Relaxed structures: Cmcm ScSi(010) on F-43m AlAs(110)

3 cells of ScSi(010) on 2 of AlAs(110), with [100] along [1-10]; the film is strained by +3.1% and +0.5% in the plane and −0.4% along its normal. The learned potential PET-MAD placed the film on the substrate, for up to three pairs of terminations. DFT then relaxed up to 6 Å on each side of the interface, with the rest of the substrate held and the rest of the film rigid, and the same atoms of each slab alone.

The interface (18 Al, 18 As, 18 Sc and 18 Si atoms), relaxed in r2SCAN+rVV10:
72
Lattice="4.0073 0 0 0 11.3344 0 0 0 44.8" pbc="T T F"
As 2 4.08 6.969
As 2 9.747 6.969
Al 4.004 5.238 7.648
Al 4.004 10.906 7.648
Al 2.004 2.849 9.091
Al 2.004 8.516 9.091
As 4.007 1.425 9.204
As 4.007 7.093 9.204
As 2.005 4.222 11.168
Al 0.002 5.653 11.207
As 2.005 9.889 11.168
Al 0.002 11.32 11.207
As 0 1.417 13.19
Al 2.004 2.834 13.19
As 0 7.084 13.19
Al 2.004 8.501 13.19
Al 0 0 15.194
As 2.004 4.25 15.194
Al 0 5.667 15.194
As 2.004 9.918 15.194
As 0 1.417 17.198
Al 2.004 2.834 17.198
As 0 7.084 17.198
Al 2.004 8.501 17.198
As 2.002 4.295 19.158
As 2.002 9.914 19.191
Al 4.005 11.327 19.194
Al 4.005 5.714 19.256
Al 2.001 2.799 21.068
As 4.004 1.405 21.192
Al 2 8.542 21.212
As 4.004 7.119 21.329
As 1.998 4.173 23.044
Al 4.002 11.31 23.22
Al 4.002 5.581 23.303
As 1.998 9.894 23.257
Sc 1.998 0.576 25.393
Sc 1.998 8.293 25.49
Sc 1.998 4.381 25.582
Si 4.001 6.326 25.945
Si 4.001 2.504 26.053
Si 4.001 10.079 26.112
Si 4.001 0.643 27.621
Si 4.001 4.392 27.657
Si 4.001 8.219 27.661
Sc 1.997 2.513 28.202
Sc 1.997 6.313 28.16
Sc 1.997 10.082 28.214
Sc 4.001 0.643 30.396
Sc 4.001 4.422 30.396
Sc 4.001 8.2 30.396
Si 1.998 2.534 30.964
Si 1.998 6.312 30.964
Si 1.998 10.09 30.964
Si 1.997 0.645 32.552
Si 1.997 4.423 32.552
Si 1.997 8.201 32.552
Sc 4.001 2.533 33.12
Sc 4.001 6.311 33.12
Sc 4.001 10.089 33.12
Sc 1.997 0.643 35.283
Sc 1.997 4.421 35.283
Sc 1.997 8.199 35.283
Si 4 2.535 35.873
Si 4 6.313 35.873
Si 4 10.091 35.873
Si 4.001 0.645 37.446
Si 4.001 4.423 37.446
Si 4.001 8.202 37.446
Sc 1.996 2.535 37.885
Sc 1.996 6.314 37.885
Sc 1.996 10.092 37.885

The strained slab of Cmcm ScSi(010) alone (18 Sc and 18 Si atoms), relaxed in r2SCAN+rVV10:
36
Lattice="4.0073 0 0 0 11.3344 0 0 0 25.6" pbc="T T F"
Sc 1.995 0.683 6.644
Sc 1.995 4.461 6.644
Sc 1.995 8.239 6.644
Si 3.998 2.572 7.032
Si 3.998 6.35 7.032
Si 3.998 10.128 7.032
Si 3.998 0.683 8.679
Si 3.998 4.461 8.679
Si 3.998 8.239 8.679
Sc 1.995 2.572 9.239
Sc 1.995 6.351 9.239
Sc 1.995 10.129 9.239
Sc 3.998 0.683 11.439
Sc 3.998 4.461 11.439
Sc 3.998 8.239 11.439
Si 1.995 2.573 12.008
Si 1.995 6.351 12.008
Si 1.995 10.129 12.008
Si 1.994 0.684 13.595
Si 1.994 4.462 13.595
Si 1.994 8.24 13.595
Sc 3.998 2.572 14.163
Sc 3.998 6.35 14.163
Sc 3.998 10.128 14.163
Sc 1.995 0.682 16.326
Sc 1.995 4.46 16.326
Sc 1.995 8.238 16.326
Si 3.997 2.574 16.916
Si 3.997 6.352 16.916
Si 3.997 10.13 16.916
Si 3.998 0.684 18.489
Si 3.998 4.463 18.489
Si 3.998 8.241 18.489
Sc 1.994 2.575 18.928
Sc 1.994 6.353 18.928
Sc 1.994 10.131 18.928
